Relaxed surfaces of TmYO4 (Cm)

Miller indices refer to the conventional cell with roughly a = 6.7 Å, b = 3.7 Å, c = 6.1 Å, beta = 96.3°. A slab's termination, or an adsorbate's site, needn't be the most stable one. Unless it was free, the lattice is the bulk crystal's, which may come from another functional.

A (11-1) slab (20 O, 5 Tm and 5 Y atoms), relaxed in r2SCAN with the first 9 atoms held:
30
Lattice="3.8281 0 0 1.462 6.7307 0 0 0 28.6498" pbc="T T F"
O 4.344 3.089 11.868
O 3.533 6.095 12.265
O 2.229 1.903 13.474
O 1.425 4.81 13.922
Tm 4.127 2.781 14.206
Y 3.692 6.554 14.466
O 2.577 4.478 14.779
O 0.303 0.754 15.176
O 4.29 3.292 16.385
O 3.423 5.812 7.802
O 1.025 2.03 8.045
Tm 1.504 6.702 8.427
Y 3.444 3.793 8.692
O 2.216 1.763 8.895
O 1.496 4.66 9.422
O 0.153 0.509 10.558
O 3.198 3.418 11.006
Tm 2.056 1.396 11.27
Y 1.635 5.164 11.573
O 3.472 6.219 16.826
Tm 2.358 4.166 17.085
Y 0.468 1.227 17.415
O 4.635 5.878 17.658
O 2.372 2.164 18.113
O 2.506 4.731 19.203
O 0.307 0.814 19.855
Tm 4.379 5.556 19.901
Y 2.5 2.686 20.303
O 1.581 0.56 20.573
O 4.409 3.636 20.9

A (010) slab (24 O, 6 Tm and 6 Y atoms), relaxed in r2SCAN:
36
Lattice="6.113 0 0 0.7498 6.6725 0 0 0 24.4964" pbc="T T F"
O 2.502 5.234 7.591
O 3.926 0.285 7.684
O 5.843 2.121 7.743
O 1.796 3.922 7.655
Tm 6.084 0.011 7.843
Y 3.643 2.423 7.76
Tm 0.403 3.333 9.428
Y 3.933 5.783 9.404
O 1.373 0.605 9.534
O 2.176 1.833 9.491
O 4.255 3.566 9.486
O 6.244 5.543 9.527
O 3.868 0.24 11.315
O 5.879 2.199 11.317
O 1.738 3.937 11.312
O 2.542 5.172 11.308
Tm 6.1 0 11.375
Y 3.592 2.451 11.359
Tm 6.475 3.336 13.122
Y 3.967 5.787 13.138
O 1.364 0.601 13.185
O 2.167 1.836 13.188
O 4.243 3.577 13.182
O 6.254 5.535 13.179
O 3.88 0.23 15.01
O 5.869 2.207 14.97
O 1.748 3.941 14.962
O 2.551 5.17 15.006
Y 3.558 2.447 15.092
Tm 0.778 6.67 15.068
Tm 6.459 3.348 16.654
Y 4.018 5.759 16.737
O 1.421 0.586 16.841
O 4.301 3.621 16.812
O 6.218 5.458 16.753
O 2.127 1.897 16.905

A (001) slab (12 O, 3 Tm and 3 Y atoms), relaxed in r2SCAN with the first 8 atoms held:
18
Lattice="3.6786 0 0 -1.8393 3.3573 0 0 0 31.7541" pbc="T T F"
O 1.839 2.686 11.955
O 1.839 0.517 13.725
Tm 1.839 2.681 14.202
O 0 1.921 15.487
O 0 0.608 16.155
Y 0 3.193 17.496
O 1.839 2.004 18.029
O 0 3.192 19.8
O 1.839 1.22 7.631
Tm 0 0.059 8.132
O 0 2.606 9.422
O 0 1.279 10.069
Y 1.839 0.521 11.425
Tm 1.839 1.995 20.282
O 0 1.244 21.572
O 1.839 3.278 22.222
Y 0 2.464 23.573
O 1.839 1.299 24.107

A (201) slab (20 O, 5 Tm and 5 Y atoms), relaxed in r2SCAN with the first 10 atoms held:
30
Lattice="3.6786 0 0 -1.8393 7.2955 0 0 0 28.4519" pbc="T T F"
O 0 0.37 11.765
O 0 2.919 12.415
O 0 5.595 13.241
O 1.839 0.946 13.837
Y 1.839 6.698 13.936
Tm 0 3.72 14.481
O 1.839 2.229 14.56
O 1.839 4.779 15.211
O 0 0.158 16.037
O 0 2.805 16.633
O 0 1.831 7.799
O 0 4.484 8.271
Y 1.839 2.933 8.378
O 0 5.866 8.818
Tm 0 0.076 9.014
O 1.839 1.055 9.718
O 1.839 3.734 10.464
Y 0 4.836 11.092
O 1.839 6.367 11.068
Tm 1.839 1.884 11.736
Y 1.839 1.254 16.698
Tm 1.839 5.574 17.321
O 0 4.083 17.365
O 0 6.639 17.985
O 1.839 2.049 18.752
Y 0 3.083 19.49
O 1.839 4.631 19.569
Tm 1.839 0.19 20.008
O 1.839 5.991 20.174
O 0 1.241 20.63
